Relaxed structures: amorphous Ta42La39Ti19 oxide

A learned potential made each cell by melting and quenching, and DFT then relaxed it at 0 K.

A cell of the glass, with its volume free (La12O65Ta14Ti6), relaxed in r2SCAN+rVV10:
97
Lattice="11.1358 0 0 0 11.1358 0 0 0 11.1358" pbc="T T T"
O 8.099 1.41 0.021
O 10.011 6.429 0.242
La 3.714 4.541 0.439
O 5.532 0.966 0.502
Ta 6.679 2.653 0.651
La 7.544 6.09 0.734
La 1.383 9.895 0.782
O 2.42 0.91 0.867
O 5.824 7.671 1.045
La 10.699 4.268 1.298
O 5.892 4.339 1.362
O 4.026 9.609 1.444
O 1.78 3.651 1.642
O 3.446 6.737 1.622
Ta 4.204 0.51 1.71
La 9.005 0.263 1.91
O 10.069 8.956 2.078
O 3.928 2.403 2.246
O 11.06 1.759 2.366
O 7.176 2.184 2.383
O 0.6 6.209 2.493
Ti 4.892 8.278 2.504
Ta 1.774 1.971 2.563
O 8.747 4.972 2.585
O 1.51 8.581 2.817
O 2.516 0.236 3.196
Ta 2.407 6.487 3.225
O 5.257 0.396 3.266
Ta 10.888 7.906 3.331
O 6.154 8.867 3.53
O 7.914 10.694 3.656
O 3.249 4.909 3.876
La 5.491 2.812 3.977
O 6.685 6.307 3.995
O 3.793 7.712 3.961
Ta 8.208 5.388 4.342
O 1.869 2.72 4.405
O 9.794 6.604 4.377
Ta 6.374 10.619 4.735
O 1.4 7.059 4.804
O 7.449 3.764 4.901
O 10.642 9.026 4.905
La 2.382 9.766 4.93
O 4.569 9.908 5.252
O 10.099 2.912 5.42
O 0.564 0.345 5.485
O 6.34 1.232 5.481
Ti 0.526 2.207 5.662
Ti 2.847 4.299 5.652
La 5.487 7.663 5.67
O 9.003 0.168 6.052
O 6.862 9.49 6.256
O 3.906 3.055 6.429
O 1.208 4.492 6.423
O 3.704 5.793 6.387
Ta 10.395 10.221 6.439
O 8.417 5.843 6.472
La 11.009 6.67 6.492
La 8.149 2.202 6.595
O 0.95 8.742 7.051
O 2.725 10.559 7.298
O 0.871 2.065 7.466
O 6.163 3.886 7.651
O 5.843 6.464 7.733
O 3.829 8.246 7.764
O 9.393 9.239 7.773
Ta 7.448 5.296 8.022
O 0.085 10.957 8.107
O 5.807 1.209 8.215
Ti 1.905 0.633 8.293
Ta 3.908 6.281 8.27
Ta 4.776 2.712 8.411
O 8.605 3.678 8.468
O 1.955 6.796 8.534
Ta 2.181 8.913 8.514
La 6.757 10.19 8.533
O 10.644 5.819 8.715
O 8.955 0.864 8.849
La 1.158 3.89 8.786
O 3.028 1.969 8.944
O 3.492 4.494 8.857
Ta 9.889 10.294 9.53
O 7.741 6.174 9.579
O 2.057 10.538 9.657
O 0.13 8.682 9.779
Ti 9.039 2.503 9.887
O 5.124 9.3 9.887
O 4.556 6.471 10.115
Ta 0.212 6.743 10.143
O 5.34 3.139 10.211
O 8.297 9.653 10.21
O 10.705 2.921 10.351
O 2.538 8.264 10.507
O 1.318 5.353 10.787
Ti 4.388 8.158 10.931
O 8.165 3.815 11.126
O 10.598 10.987 11.128

A cell of the glass, with its volume free (La13O64Ta13Ti6), relaxed in r2SCAN+rVV10:
96
Lattice="11.1012 0 0 0 11.1012 0 0 0 11.1012" pbc="T T T"
La 0.386 3.022 0.031
O 7.56 3.691 0.089
O 7.637 0.089 0.21
O 9.588 9.11 0.15
O 4.832 4.373 0.274
Ti 6.497 5.166 0.361
La 7.277 8.531 0.395
O 9.443 1.988 0.457
Ti 3.987 8.899 0.604
Ta 3.184 5.339 0.749
O 3.036 7.178 0.717
Ta 5.692 0.672 0.945
La 10.69 6.647 1.064
O 5.437 9.94 1.298
O 1.381 4.91 1.41
O 6.259 6.582 1.522
Ti 8.687 0.609 1.648
O 9.942 4.461 1.566
O 4.324 1.678 1.663
Ti 8.551 3.408 1.694
O 6.976 1.715 1.949
O 0.935 2.396 2.195
O 8.646 7.472 2.308
O 10.447 11.017 2.425
O 7.257 4.497 2.489
O 3.527 4.631 2.496
O 0.089 8.323 2.501
O 8.007 10.227 2.561
Ti 9.477 9.041 2.784
O 3.675 8.95 2.893
O 9.134 2.077 2.972
Ta 1.662 4.056 3.303
La 5.315 3.005 3.362
Ta 7.054 6.285 3.518
Ta 10.942 1.45 3.588
La 1.617 9.558 3.612
O 6.278 8.008 3.885
O 5.528 10.85 3.982
O 1.422 0.649 4.283
O 5.654 5.316 4.331
O 1.529 5.561 4.328
O 2.929 3.161 4.387
O 0.111 3.271 4.366
O 9.35 9.144 4.536
Ta 4.865 9.209 4.486
O 8.503 6.114 4.697
O 6.977 1.996 4.873
La 7.636 10.789 5.134
O 10.01 0.803 5.22
O 3.775 7.589 5.485
O 3.232 9.996 5.546
La 3.662 5.247 5.734
O 0.936 8.5 5.784
La 9.702 3.894 6.136
La 2.45 1.566 6.238
O 4.686 2.823 6.208
O 5.952 9.376 6.176
La 9.818 7.717 6.251
O 7.344 4.201 6.446
Ta 6.471 2.453 6.614
Ta 2.569 8.452 6.662
O 0.199 2.377 7.048
Ta 10.29 0.748 7.221
O 8.675 1.94 7.198
O 9.559 9.973 7.176
O 5.223 5.938 7.336
O 6.488 0.751 7.44
O 10.947 5.497 7.435
O 1.044 0.029 7.531
O 2.421 3.952 7.59
O 2.313 6.678 7.587
O 8.231 6.464 7.684
Ta 6.737 5.26 8.024
O 3.56 0.741 8.243
O 3.053 9.294 8.289
Ti 1.514 5.267 8.396
La 5.478 9.98 8.381
O 6.15 3.388 8.522
O 10.2 7.819 8.714
O 8.825 4.205 8.819
O 9.817 0.486 9.138
Ta 9.598 5.9 9.1
O 7.765 9.402 9.266
Ta 2.061 10.862 9.286
La 3.966 2.762 9.401
Ta 9.686 9.564 9.405
La 7.915 1.9 9.595
O 0.562 9.854 9.741
O 6.447 5.918 9.826
O 0.166 5.357 9.959
O 1.83 1.511 10.058
O 2.548 4.629 10.142
O 5.526 1.131 10.229
O 5.072 8.467 10.386
O 8.831 6.422 10.723
O 3.041 10.193 10.905

A cell of the glass, with its volume free (La12O65Ta14Ti6), relaxed in r2SCAN+rVV10:
97
Lattice="11.0787 0 0 0 11.0787 0 0 0 11.0787" pbc="T T T"
Ta 10.468 1.577 0.038
O 10.263 10.566 0.022
O 2.956 0.795 0.096
O 7.78 8.187 0.059
Ti 3.257 10.093 0.062
O 9.987 3.352 0.511
La 7.601 3.679 0.498
Ti 0.094 9.092 0.495
La 0.567 5.106 0.563
O 9.074 5.77 0.573
La 7.902 10.384 1.12
O 2.296 3.358 1.191
O 0.465 1.444 1.548
Ta 7.9 6.942 1.492
O 4.721 2.496 1.623
O 3.906 9.251 1.56
O 6.603 5.627 1.657
O 9.693 8.535 1.734
O 5.9 0.158 1.802
O 2.173 6.117 1.932
O 1.03 9.63 2.043
La 4.333 4.799 2.35
O 6.506 8.351 2.388
O 7.474 2.773 2.586
O 2.854 0.637 2.794
Ta 4.759 1.086 2.901
Ta 1.492 2.581 2.889
Ta 4.847 8.739 3.121
O 0.414 4.012 3.253
O 4.173 6.964 3.304
O 8.558 6.958 3.295
Ta 2.075 7.087 3.539
O 8.382 9.956 3.6
O 0.184 7.242 3.653
Ta 9.688 8.626 3.704
Ta 1.535 10.535 3.684
O 3.078 3.059 3.896
O 2.671 8.909 4.008
O 4.919 10.436 4.043
O 0.665 1.243 4.08
O 5.812 4.552 4.248
Ta 7.322 3.163 4.391
O 5.6 1.804 4.461
O 11.018 9.795 4.568
O 8.606 4.514 4.669
O 2.13 5.936 4.936
La 7.085 6.377 5.026
O 8.249 1.66 5.134
O 5.474 8.197 5.162
La 10.867 5.302 5.399
O 2.356 11.01 5.428
O 9.264 7.797 5.473
La 6.816 10.88 5.523
La 10.289 1.121 6.146
La 4.026 3.157 6.164
O 6.542 3.428 6.372
O 8.89 10.266 6.358
Ti 4.513 8.473 6.743
O 10.588 3.456 6.905
O 2.125 4.2 7.015
Ta 9.941 8.853 7.037
Ti 2.201 10.98 7.148
O 7.954 5.677 7.201
O 2.894 9.118 7.246
O 1.291 1.513 7.353
O 10.919 7.093 7.374
O 5.647 9.701 7.396
O 0.406 9.911 7.456
O 3.838 0.78 7.575
O 6.607 1.054 7.704
Ta 6.864 4.339 7.994
O 4.68 7.14 7.954
O 4.937 4.482 8.09
Ta 0.95 3.358 8.212
O 9.436 0.859 8.448
O 8.81 8.43 8.444
Ti 5.232 0.372 8.743
La 1.69 7.671 8.737
Ti 7.916 1.151 9.13
O 7.818 3.147 9.108
La 9.348 6.283 9.228
O 0.169 4.803 9.258
O 2.68 3.137 9.411
La 6.407 8.445 9.358
O 6.787 5.63 9.545
O 0.429 2.087 9.72
Ta 4.514 5.739 9.682
O 2.669 5.928 9.825
O 4.404 9.975 9.773
O 6.945 10.71 9.795
O 5.166 1.799 9.917
O 1.734 9.345 10.491
O 11.061 7.48 10.577
O 4.937 7.206 10.688
Ta 3.638 2.557 10.864
O 8.452 1.384 11.05
O 4.68 4.335 10.993

A cell of the glass, with its volume free (La13O66Ta13Ti7), relaxed in r2SCAN+rVV10:
99
Lattice="11.0883 0 0 0 11.0883 0 0 0 11.0883" pbc="T T T"
Ta 10.54 0.568 0.5
Ta 3.58 5.338 0.519
O 1.779 6.149 0.588
O 10.551 6.909 0.629
Ti 4.727 8.205 0.691
O 2.97 9.377 0.653
O 2.701 3.709 0.815
La 7.112 4.17 0.795
O 5.431 1.393 0.981
Ta 4.121 0.011 1.061
Ti 8.861 7.036 1.058
O 8.875 2.806 1.213
O 0.417 2.034 1.269
La 7.35 10.067 1.285
O 0.34 10.303 1.418
La 11.082 4.44 1.561
O 6.19 7.438 1.666
O 4.98 4.849 1.875
O 3.645 7.034 1.865
La 1.175 8.139 1.885
O 8.819 5.508 2.13
O 2.941 0.932 2.179
O 9.377 0.459 2.331
O 4.933 9.848 2.319
O 8.835 8.436 2.358
Ta 8.677 2.135 2.988
La 4.306 2.77 3.003
O 6.934 2.865 3.152
O 0.802 5.962 3.175
Ta 5.231 6.522 3.166
La 1.005 1.089 3.498
O 10.015 3.282 3.58
O 1.879 3.564 3.694
O 7.19 9.973 3.7
O 1.459 9.841 3.915
O 6.563 5.599 4.069
O 3.683 5.727 4.151
O 10.454 7.809 4.241
Ti 8.695 8.991 4.16
O 4.842 0.686 4.26
O 5.292 7.986 4.343
La 9.246 5.65 4.49
Ta 1.898 5.27 4.573
Ta 5.371 10.051 4.621
O 8.356 1.292 4.841
O 4.706 3.356 5.169
O 8.078 7.716 5.188
Ta 0.493 8.974 5.21
O 9.927 10.122 5.221
O 1.799 7.381 5.433
O 0.101 4.78 5.554
O 10.891 1.603 5.68
O 2.284 1.793 5.763
La 6.819 2.8 5.825
O 3.941 9.327 6.062
O 6.412 10.333 6.101
Ti 0.758 3.182 6.242
Ti 9.433 0.723 6.255
O 2.4 4.298 6.306
La 6.319 6.682 6.31
O 8.003 4.827 6.365
Ta 3.661 2.708 6.651
O 1.141 9.408 6.913
Ta 2.706 8.162 7.077
O 5.131 1.555 7.21
O 8.596 2.141 7.367
O 4.163 6.934 7.551
O 4.921 4.219 7.667
O 0.206 3.25 7.872
O 9.296 10.968 7.919
O 1.464 6.948 8.081
O 6.908 8.411 8.077
La 5.346 10.11 8.14
O 9.375 6.806 8.443
O 3.056 2.546 8.483
La 9.164 4.353 8.491
O 6.53 5.976 8.705
O 3.061 9.288 8.683
Ti 4.687 5.543 8.832
Ta 8.525 1.137 9.169
O 6.75 0.456 9.29
Ta 7.856 7.333 9.303
La 5.172 2.205 9.588
O 2.766 5.353 9.622
O 7.567 2.926 9.657
Ta 1.08 6.423 9.837
La 1.371 2.643 9.901
O 10.119 1.975 9.965
O 0.006 4.854 10.048
O 0.798 0.163 10.14
Ti 2.075 9.906 10.13
O 3.465 0.4 10.338
O 1.085 8.35 10.321
O 4.988 4.423 10.435
O 4.534 6.946 10.509
O 8.134 5.866 10.701
O 8.849 0.008 10.824
O 8.173 8.399 10.848
O 5.438 9.673 10.922

A cell of the glass, with its volume free (La14O68Ta14Ti6), relaxed in r2SCAN+rVV10:
102
Lattice="11.3555 0 0 0 11.3555 0 0 0 11.3555" pbc="T T T"
O 2.828 0.12 0.321
O 5.984 7.02 0.36
O 10.973 9.267 0.483
O 10.923 2.294 0.591
O 9.415 11.354 0.794
O 7.816 2.191 0.938
O 0.647 5.12 0.854
Ta 10.458 4.079 1.129
O 5.483 3.87 1.188
O 8.451 8.484 1.216
O 2.62 2.472 1.258
Ta 6.062 2.127 1.382
O 8.848 5.47 1.631
La 6.071 9.178 1.597
La 3.017 4.688 1.731
O 1.837 8.391 1.831
O 10.736 7.324 2.115
O 5.441 0.313 2.248
O 0.683 10.98 2.241
Ti 8.907 7.042 2.454
Ta 11.345 9.186 2.566
O 4.356 7.78 2.743
La 2.85 0.585 2.782
O 10.099 3.482 2.854
La 10.014 1.194 2.969
O 7.001 7.346 3.103
O 6.29 2.282 3.363
Ti 2.656 8.221 3.437
O 9.794 9.852 3.356
O 4.623 5.168 3.453
O 1.316 4.535 3.561
O 6.351 9.895 3.85
O 0.853 1.568 3.942
O 3.271 2.79 3.935
Ta 5.477 6.728 4.026
Ta 6.174 0.43 4.148
O 0.79 8.563 4.165
O 3.225 9.784 4.227
O 9.273 7.091 4.261
O 8.136 0.261 4.453
O 2.579 6.74 4.587
Ta 1.546 3.068 4.737
La 0.015 6.196 4.778
O 4.464 0.382 4.942
La 5.192 3.51 5.145
La 8.316 9.108 5.056
O 6.382 5.583 5.302
O 9.85 2.042 5.424
O 4.905 7.85 5.516
O 6.607 1.623 5.864
O 0.477 4.095 6.042
Ta 4.205 9.908 5.957
Ta 8.53 1.154 6.225
O 2.423 2.37 6.436
Ti 2.828 6.993 6.428
O 5.989 10.067 6.475
O 9.976 5.731 6.941
O 1.224 6.483 6.898
O 9.068 10.779 6.927
O 3.026 8.753 6.959
O 3.839 5.669 7.226
O 8.003 7.927 7.151
O 10.609 8.508 7.242
O 0.591 0.088 7.346
O 3.438 11.179 7.352
O 5.539 3.832 7.547
La 6.204 6.356 7.48
Ti 2.143 1.078 7.656
O 8.095 1.936 7.928
Ta 0.174 4.715 7.885
Ta 9.47 7.055 8.229
Ta 10.962 10.068 8.236
Ti 6.202 2.21 8.432
O 1.969 4.378 8.508
La 7.276 9.876 8.471
O 10.741 3.252 8.604
O 5.98 0.409 8.817
O 4.134 2.335 8.832
Ta 3.851 4.25 8.779
O 5.282 8.308 8.924
O 8.035 6.163 9.097
O 11.017 6.206 9.205
O 0.932 9.589 9.434
O 2.045 1.222 9.534
O 5.104 5.588 9.574
O 9.418 8.638 9.567
O 9.936 11.071 9.6
La 4.087 10.746 9.778
O 6.831 3.011 9.868
La 9.135 2.08 10.091
Ta 4.632 7.38 10.502
O 3.387 3.93 10.659
O 7.245 10.078 10.841
Ti 3.248 2.073 10.943
O 9.372 4.19 10.909
O 2.947 6.677 10.953
La 0.718 7.264 11.111
La 0.583 0.108 11.249
O 4.961 1.463 11.247
La 7.194 5.025 11.151
O 4.335 9.085 11.319
Ta 9.081 9.749 11.273

A cell of the glass, with its volume free (La12O65Ta14Ti6), relaxed in r2SCAN+rVV10:
97
Lattice="11.1273 0 0 0 11.1273 0 0 0 11.1273" pbc="T T T"
O 3.222 3.534 0.137
O 6.808 5.023 0.212
O 9.536 4.921 0.253
La 2.68 6.142 0.595
O 1.513 10.349 0.745
La 6.083 0.59 1.019
O 5.61 7.523 1.01
O 8.042 10.365 1.034
La 2.251 1.477 1.281
O 10.007 8.874 1.324
O 8.292 2.001 1.447
Ta 9.546 0.693 1.501
O 4.789 5.126 1.543
O 5.229 2.692 1.559
Ta 0.741 8.834 1.55
O 10.978 1.794 2.018
Ta 6.577 6.052 2.046
O 1.013 4.87 2.115
O 8.05 7.283 2.064
La 9.923 4.063 2.301
O 4.227 11.042 2.287
O 1.755 7.425 2.365
Ta 8.308 9.1 2.595
Ti 4.279 3.764 2.938
O 7.644 4.692 2.89
O 6.542 9.452 3.024
O 2.922 2.638 3.207
O 0.691 9.776 3.216
O 9.317 10.896 3.188
O 3.293 5.388 3.486
Ta 1.241 5.901 3.728
O 5.761 6.337 3.726
O 10.584 6.366 3.867
Ta 4.94 10.43 3.913
O 6.248 0.657 4.114
O 4.03 8.622 4.102
O 9.072 8.813 4.352
O 5.047 3.509 4.513
Ti 4.058 6.835 4.495
Ti 10.649 10.064 4.616
O 1.011 4.421 4.987
O 2.234 7.02 5.041
O 3.729 0.038 5.17
O 1.052 0.209 5.29
La 7.042 4.542 5.308
La 3.21 2.333 5.595
O 10.186 2.468 5.593
O 0.211 8.825 5.718
O 9.375 4.879 5.83
O 5.849 9.526 5.8
La 7.499 0.257 6.006
La 9.699 7.231 6.043
La 2.481 9.214 6.009
O 9.746 11.017 6.025
O 7.382 6.822 6.073
O 4.732 6.82 6.235
Ti 0.007 1.123 6.389
Ta 10.956 4.061 6.465
O 7.582 2.575 6.591
O 1.276 2.571 6.814
Ta 6.369 8.119 6.912
O 3.159 4.688 7.221
O 0.234 5.86 7.332
O 5.809 4.284 7.428
O 7.836 9.036 7.646
Ti 4.582 5.513 7.796
O 6.341 0.839 8.015
O 3.734 1.938 7.965
O 2.051 7.852 8.11
O 3.727 10.287 8.053
O 0.116 0.586 8.271
Ti 7.129 2.734 8.304
O 10.694 3.382 8.377
O 5.478 7.46 8.52
Ta 4.627 0.589 8.845
O 7.911 4.429 8.878
Ta 0.586 6.987 8.919
O 10.974 8.882 8.864
La 2.178 3.514 9.04
O 8.535 1.87 9.161
O 9.701 6.736 9.222
Ta 10.437 1.774 9.453
O 4.435 5.131 9.699
La 1.969 9.785 9.652
O 1.417 5.558 9.856
La 8.987 9.229 9.859
O 5.805 2.445 9.983
Ta 8.387 5.664 10.148
O 5.917 10.027 10.22
O 7.441 7.423 10.278
Ta 5.501 8.207 10.387
O 3.709 0.615 10.513
O 0.772 2.244 10.547
O 3.645 8.184 10.488
O 10.035 0.294 10.776
O 0.976 7.854 10.924
Ta 5.14 3.882 11.065
